Relaxed surfaces of ZrHf3Sc4Fe16 (P-43m)

Miller indices refer to the conventional cell with roughly a = 7.0 Å. A slab's termination, or an adsorbate's site, needn't be the most stable one. Unless it was free, the lattice is the bulk crystal's, which may come from another functional.

A (111) slab (48 Fe, 9 Hf, 12 Sc and 3 Zr atoms, net moment 94.6 μB), relaxed in r2SCAN with the first 24 atoms held:
72
Lattice="9.9582 0 0 4.9791 8.624 0 0 0 25.6777" pbc="T T F"
Sc 4.979 2.875 11.568
Sc 9.958 2.876 11.565
Sc 7.47 7.186 11.565
Sc 12.446 7.186 11.565
Fe 2.498 1.442 12.072
Fe 7.46 1.442 12.072
Fe 4.979 5.739 12.072
Fe 9.958 5.749 12.071
Zr 0 0 12.582
Hf 4.979 0 12.582
Hf 2.49 4.312 12.582
Hf 7.469 4.312 12.582
Fe 2.498 0 14.112
Fe 7.46 0 14.112
Fe 1.249 2.164 14.112
Fe 3.737 2.158 14.108
Fe 6.221 2.158 14.108
Fe 8.709 2.164 14.112
Fe 4.979 4.309 14.108
Fe 9.958 4.307 14.098
Fe 3.73 6.461 14.112
Fe 6.228 6.461 14.112
Fe 8.709 6.471 14.098
Fe 11.207 6.471 14.098
Sc 2.473 1.428 7.443
Sc 7.486 1.428 7.443
Sc 9.958 5.749 7.442
Sc 4.979 5.769 7.443
Fe 0 0 8.022
Fe 7.486 4.322 8.023
Fe 12.43 4.322 8.023
Fe 9.958 8.604 8.023
Zr 4.979 2.875 8.57
Hf 9.958 2.88 8.598
Hf 7.473 7.184 8.598
Hf 12.443 7.184 8.598
Fe 1.258 0.726 10.005
Fe 3.721 0.716 10.017
Fe 6.237 0.716 10.017
Fe 8.7 0.726 10.005
Fe 2.481 2.864 10.017
Fe 7.477 2.864 10.017
Fe 3.739 5.043 10.017
Fe 6.219 5.043 10.017
Fe 8.725 5.037 10.018
Fe 11.192 5.037 10.018
Fe 4.979 7.171 10.005
Fe 9.958 7.174 10.018
Sc 0 0 15.621
Sc 4.979 0.002 15.621
Sc 2.491 4.311 15.621
Sc 7.467 4.311 15.621
Fe 4.979 2.875 16.14
Fe 9.958 2.864 16.142
Fe 7.46 7.192 16.142
Fe 12.457 7.192 16.142
Hf 2.49 1.437 16.723
Hf 7.468 1.437 16.723
Hf 4.979 5.749 16.723
Zr 9.958 5.749 16.746
Fe 4.979 1.427 18.09
Fe 9.958 1.421 18.091
Fe 3.725 3.599 18.09
Fe 6.233 3.599 18.09
Fe 8.694 3.586 18.101
Fe 11.222 3.586 18.101
Fe 7.452 5.736 18.101
Fe 12.464 5.736 18.101
Fe 6.21 7.914 18.091
Fe 8.716 7.926 18.101
Fe 11.2 7.926 18.101
Fe 13.707 7.914 18.091

A (111) slab (48 Fe, 9 Hf, 12 Sc and 3 Zr atoms, net moment 92.4 μB), relaxed in r2SCAN with the first 32 atoms held:
72
Lattice="9.9582 0 0 4.9791 8.624 0 0 0 27.1962" pbc="T T F"
Sc 4.979 2.875 11.568
Sc 9.958 2.876 11.565
Sc 7.47 7.186 11.565
Sc 12.446 7.186 11.565
Fe 2.498 1.442 12.072
Fe 7.46 1.442 12.072
Fe 4.979 5.739 12.072
Fe 9.958 5.749 12.071
Zr 0 0 12.582
Hf 4.979 0 12.582
Hf 2.49 4.312 12.582
Hf 7.469 4.312 12.582
Fe 2.498 0 14.112
Fe 7.46 0 14.112
Fe 1.249 2.164 14.112
Fe 3.737 2.158 14.108
Fe 6.221 2.158 14.108
Fe 8.709 2.164 14.112
Fe 4.979 4.309 14.108
Fe 9.958 4.307 14.098
Fe 3.73 6.461 14.112
Fe 6.228 6.461 14.112
Fe 8.709 6.471 14.098
Fe 11.207 6.471 14.098
Sc 0 0 15.633
Sc 4.979 0.002 15.631
Sc 2.491 4.311 15.631
Sc 7.467 4.311 15.631
Fe 4.979 2.875 16.136
Fe 9.958 2.865 16.138
Fe 7.46 7.192 16.138
Fe 12.456 7.192 16.138
Sc 7.496 1.421 7.497
Sc 9.973 5.741 7.486
Fe 9.868 0.052 8.1
Fe 7.565 4.273 8.071
Fe 12.329 4.38 8.109
Fe 10.04 8.56 8.071
Zr 4.913 2.913 8.517
Hf 10.033 2.837 8.587
Hf 12.518 7.141 8.587
Hf 7.437 7.205 8.565
Fe 1.26 0.71 10.032
Fe 3.73 0.712 10.019
Fe 6.231 0.722 10.029
Fe 8.704 0.724 10.04
Fe 7.469 2.867 10.029
Fe 6.228 5.038 10.019
Fe 8.717 5.04 10.028
Fe 4.995 7.178 10.032
Fe 9.952 7.179 10.028
Fe 2.492 2.878 10.058
Fe 3.733 5.027 10.058
Fe 11.193 5.037 10.057
Hf 2.492 1.437 16.625
Hf 4.981 5.747 16.625
Hf 7.47 1.437 16.742
Zr 9.959 5.749 16.765
Fe 4.92 1.421 18.122
Fe 10.017 1.43 18.124
Fe 11.24 3.53 18.131
Fe 3.718 3.603 18.123
Fe 6.209 3.653 18.122
Fe 7.396 5.729 18.129
Fe 12.521 5.749 18.131
Fe 6.209 7.914 18.124
Fe 13.729 7.858 18.124
Fe 8.695 7.978 18.129
Fe 8.701 3.582 18.185
Fe 11.207 7.922 18.185
Sc 2.473 1.447 19.635
Sc 4.962 5.759 19.635

A (100) slab (32 Fe, 6 Hf, 8 Sc and 2 Zr atoms, net moment 61.5 μB), relaxed in r2SCAN with the first 18 atoms held:
48
Lattice="7.0415 0 0 0 7.0415 0 0 0 28.2047" pbc="T T F"
Fe 2.65 0.883 11.897
Fe 0.883 2.65 11.897
Fe 6.158 4.392 11.897
Fe 4.392 6.158 11.897
Zr 0 0 12.78
Hf 3.521 3.521 12.78
Fe 4.392 0.883 13.663
Fe 6.158 2.65 13.663
Fe 0.883 4.392 13.663
Fe 2.65 6.158 13.663
Sc 1.761 1.761 14.541
Sc 5.28 5.28 14.541
Fe 6.158 0.883 15.43
Fe 4.399 2.643 15.423
Fe 2.643 4.399 15.423
Fe 0.883 6.158 15.43
Hf 3.521 0 16.301
Hf 0 3.521 16.301
Sc 1.764 1.764 7.518
Sc 5.278 5.278 7.518
Fe 6.161 0.88 8.423
Fe 4.4 2.641 8.424
Fe 2.641 4.4 8.424
Fe 0.88 6.161 8.423
Hf 3.521 0 9.326
Hf 0 3.521 9.326
Fe 0.89 0.89 10.115
Fe 2.637 2.637 10.125
Fe 4.405 4.405 10.125
Fe 6.152 6.152 10.115
Sc 5.281 1.761 11.028
Sc 1.761 5.281 11.028
Fe 0.879 0.879 17.181
Fe 2.644 2.644 17.188
Fe 4.398 4.398 17.188
Fe 6.163 6.163 17.181
Sc 5.284 1.758 18.045
Sc 1.758 5.284 18.045
Fe 2.647 0.881 18.947
Fe 0.881 2.647 18.947
Fe 6.161 4.394 18.947
Fe 4.394 6.161 18.947
Hf 3.521 3.521 19.815
Zr 0 0 19.869
Fe 4.417 0.941 20.592
Fe 6.101 2.625 20.592
Fe 0.941 4.417 20.592
Fe 2.625 6.101 20.592

A (110) slab (48 Fe, 9 Hf, 12 Sc and 3 Zr atoms, net moment 90.6 μB), relaxed in r2SCAN with the first 24 atoms held:
72
Lattice="7.0415 0 0 0 9.9582 0 0 0 28.7056" pbc="T T F"
Sc 1.761 0 12.489
Fe 6.158 1.249 12.496
Hf 3.521 2.49 12.488
Fe 6.158 3.73 12.479
Sc 1.761 4.979 12.486
Fe 6.158 6.228 12.479
Hf 3.521 7.469 12.488
Fe 6.158 8.709 12.496
Fe 4.399 0 13.735
Fe 0.883 2.481 13.728
Fe 4.392 4.979 13.728
Fe 0.883 7.477 13.728
Hf 0 0 14.977
Fe 2.643 1.242 14.977
Sc 5.28 2.488 14.977
Fe 2.65 3.73 14.977
Zr 0 4.979 14.977
Fe 2.65 6.228 14.977
Sc 5.28 7.47 14.977
Fe 2.643 8.716 14.977
Fe 4.399 0 16.219
Fe 0.883 2.481 16.227
Fe 4.392 4.979 16.226
Fe 0.883 7.477 16.227
Sc 1.703 0 7.488
Sc 1.691 4.979 7.489
Fe 6.127 1.264 7.612
Fe 6.133 3.726 7.633
Fe 6.133 6.232 7.633
Fe 6.127 8.694 7.612
Hf 3.6 2.494 7.667
Hf 3.6 7.464 7.667
Fe 4.36 0 8.718
Fe 0.916 2.499 8.709
Fe 4.37 4.979 8.736
Fe 0.916 7.459 8.709
Zr 7.041 0 10
Fe 2.648 1.25 9.97
Fe 2.64 3.736 9.972
Hf 0.004 4.979 10.004
Fe 2.64 6.223 9.972
Fe 2.648 8.708 9.97
Sc 5.305 2.493 10.056
Sc 5.305 7.465 10.056
Fe 4.381 0 11.261
Fe 0.897 2.498 11.254
Fe 4.388 4.979 11.255
Fe 0.897 7.46 11.254
Sc 1.754 0 17.449
Sc 1.763 4.979 17.441
Fe 6.156 1.246 17.47
Hf 3.53 2.488 17.453
Fe 6.155 3.73 17.48
Fe 6.155 6.229 17.48
Hf 3.53 7.471 17.453
Fe 6.156 8.712 17.47
Fe 4.396 0 18.731
Fe 0.865 2.501 18.718
Fe 4.409 4.979 18.733
Fe 0.865 7.457 18.718
Fe 2.629 1.25 19.894
Fe 2.63 3.743 19.894
Hf 0.024 4.979 19.922
Fe 2.63 6.215 19.894
Fe 2.629 8.708 19.894
Zr 0.029 0 19.973
Sc 5.231 2.491 20.026
Sc 5.231 7.467 20.026
Fe 4.349 0 21.097
Fe 0.903 2.528 21.094
Fe 4.39 4.979 21.092
Fe 0.903 7.43 21.094

A (211) slab (64 Fe, 12 Hf, 16 Sc and 4 Zr atoms, net moment 125.5 μB), relaxed in r2SCAN with the first 32 atoms held:
96
Lattice="9.9582 0 0 0 12.1962 0 0 0 26.4988" pbc="T T F"
Fe 2.498 3.555 11.817
Fe 7.46 3.555 11.817
Hf 2.49 8.131 11.812
Hf 7.469 8.131 11.812
Fe 4.979 9.647 11.807
Fe 0 9.656 11.809
Sc 2.488 11.179 11.811
Sc 7.47 11.179 11.811
Fe 1.249 5.595 12.538
Fe 3.737 5.591 12.532
Fe 6.221 5.591 12.532
Fe 8.709 5.595 12.538
Hf 0 0 13.249
Zr 4.979 0 13.249
Fe 2.481 1.53 13.249
Fe 7.477 1.53 13.249
Sc 4.979 3.051 13.249
Fe 0 7.621 13.239
Fe 4.979 7.619 13.249
Sc 0 3.048 13.251
Fe 3.73 9.647 13.971
Fe 6.228 9.647 13.971
Fe 1.249 9.661 13.961
Fe 8.709 9.661 13.961
Hf 2.49 4.065 14.687
Hf 7.469 4.065 14.687
Fe 0 5.581 14.682
Fe 4.979 5.591 14.684
Sc 2.491 7.114 14.686
Sc 7.467 7.114 14.686
Fe 2.481 11.686 14.692
Fe 7.477 11.686 14.692
Zr 4.979 8.148 7.529
Sc 0 11.229 7.463
Sc 4.979 11.231 7.475
Hf 0 8.174 7.591
Fe 2.475 9.719 7.591
Fe 7.484 9.719 7.591
Fe 1.229 5.678 8.292
Fe 3.749 5.651 8.315
Fe 6.209 5.651 8.315
Fe 8.729 5.678 8.292
Sc 2.495 3.073 8.773
Sc 7.464 3.073 8.773
Fe 0 1.473 8.955
Fe 4.979 1.493 8.951
Fe 2.482 7.642 8.951
Fe 7.476 7.642 8.951
Hf 2.487 12.175 9.028
Hf 7.471 12.175 9.028
Fe 1.229 9.662 9.647
Fe 3.746 9.666 9.646
Fe 6.212 9.666 9.646
Fe 8.729 9.662 9.647
Zr 0 4.051 10.372
Hf 4.979 4.055 10.385
Fe 2.5 5.586 10.376
Fe 7.459 5.586 10.376
Sc 0 7.118 10.4
Sc 4.979 7.12 10.389
Fe 0 11.678 10.368
Fe 4.979 11.681 10.354
Fe 1.259 1.531 11.07
Fe 3.72 1.549 11.056
Fe 6.238 1.549 11.056
Fe 8.699 1.531 11.07
Fe 1.253 1.542 15.431
Fe 3.717 1.549 15.439
Fe 6.241 1.549 15.439
Fe 8.705 1.542 15.431
Fe 0 3.571 16.118
Fe 4.979 3.575 16.115
Fe 2.499 9.665 16.131
Fe 7.459 9.665 16.131
Sc 0 11.174 16.097
Sc 4.979 11.177 16.096
Zr 0 8.083 16.22
Hf 4.979 8.094 16.197
Fe 1.29 5.569 16.774
Fe 3.699 5.582 16.769
Fe 6.259 5.582 16.769
Fe 8.668 5.569 16.774
Hf 2.489 0.009 17.535
Hf 7.469 0.009 17.535
Fe 0 1.487 17.514
Fe 4.979 1.487 17.514
Fe 2.507 7.634 17.555
Fe 7.451 7.634 17.555
Sc 2.494 3.156 17.656
Sc 7.465 3.156 17.656
Fe 1.252 9.725 18.211
Fe 3.739 9.719 18.199
Fe 6.219 9.719 18.199
Fe 8.706 9.725 18.211
Fe 0 11.722 18.844
Fe 4.979 11.722 18.843

A (210) slab (64 Fe, 12 Hf, 16 Sc and 4 Zr atoms, net moment 124 μB), relaxed in r2SCAN with the first 34 atoms held:
96
Lattice="7.0415 0 0 0 15.7452 0 0 0 27.5943" pbc="T T F"
Fe 6.158 1.174 11.836
Fe 0.883 5.124 11.836
Fe 2.643 9.051 11.829
Fe 4.392 12.991 11.825
Sc 1.761 2.361 12.225
Sc 5.28 10.233 12.223
Fe 6.158 3.544 12.626
Fe 4.399 7.48 12.614
Fe 2.65 11.411 12.615
Fe 0.883 15.361 12.615
Hf 3.521 4.724 13.01
Zr 0 12.596 13.01
Fe 4.399 1.967 13.407
Fe 6.158 5.903 13.394
Fe 0.883 9.831 13.405
Fe 2.65 13.781 13.405
Sc 1.761 7.086 13.796
Sc 5.28 14.959 13.798
Fe 2.643 0.396 14.192
Fe 0.883 4.323 14.184
Fe 6.158 8.273 14.184
Fe 4.392 12.201 14.195
Hf 0 1.575 14.585
Hf 3.521 9.447 14.585
Fe 2.643 2.753 14.978
Fe 4.392 6.693 14.975
Fe 6.158 10.621 14.985
Fe 0.883 14.571 14.986
Sc 5.28 3.935 15.372
Sc 1.761 11.808 15.374
Fe 4.399 1.182 15.763
Fe 2.65 5.113 15.764
Fe 0.883 9.063 15.764
Fe 6.158 12.991 15.775
Sc 5.452 11.665 7.573
Fe 0.932 1.113 7.991
Fe 6.053 5.173 8.022
Fe 4.347 8.993 8.036
Fe 2.594 12.98 8.01
Hf 3.482 6.257 8.412
Hf 0.061 14.17 8.43
Fe 4.387 3.602 8.733
Fe 6.082 7.434 8.785
Fe 0.896 11.504 8.753
Fe 2.629 15.298 8.778
Sc 5.227 0.832 8.944
Sc 1.651 8.707 8.912
Fe 4.438 13.762 9.383
Fe 2.661 1.947 9.518
Fe 0.861 5.954 9.478
Fe 6.146 9.856 9.468
Zr 0.057 3.177 9.794
Hf 3.524 11.02 9.864
Fe 0.874 0.384 10.26
Fe 2.648 4.338 10.257
Fe 4.355 8.255 10.263
Fe 6.156 12.205 10.253
Sc 5.289 5.507 10.695
Sc 1.795 13.379 10.709
Fe 4.413 2.746 11.028
Fe 2.627 6.699 11.027
Fe 0.893 10.602 11.03
Fe 6.147 14.578 11.018
Hf 3.552 0.009 11.428
Hf 0.014 7.889 11.421
Zr 0.032 6.288 16.171
Hf 3.532 14.156 16.173
Fe 0.905 3.539 16.571
Fe 2.64 7.477 16.571
Fe 4.409 11.431 16.559
Fe 6.145 15.345 16.563
Sc 1.76 0.79 16.906
Sc 5.313 8.663 16.889
Fe 6.156 1.97 17.338
Fe 4.381 5.898 17.345
Fe 2.641 9.838 17.333
Fe 0.838 13.787 17.335
Hf 0.005 11.021 17.733
Hf 3.568 3.122 17.772
Fe 4.367 0.366 18.104
Fe 6.168 4.327 18.09
Fe 2.631 12.19 18.129
Fe 0.922 8.287 18.221
Sc 1.715 5.462 18.656
Sc 5.178 13.338 18.669
Fe 0.907 2.719 18.848
Fe 6.141 6.735 18.838
Fe 4.418 10.539 18.842
Fe 2.577 14.61 18.816
Zr 6.976 0.083 19.243
Hf 3.581 7.87 19.169
Fe 2.574 1.155 19.56
Fe 4.432 5.155 19.599
Fe 6.113 9.061 19.587
Fe 0.837 13.044 19.56
Sc 1.936 10.374 20.022
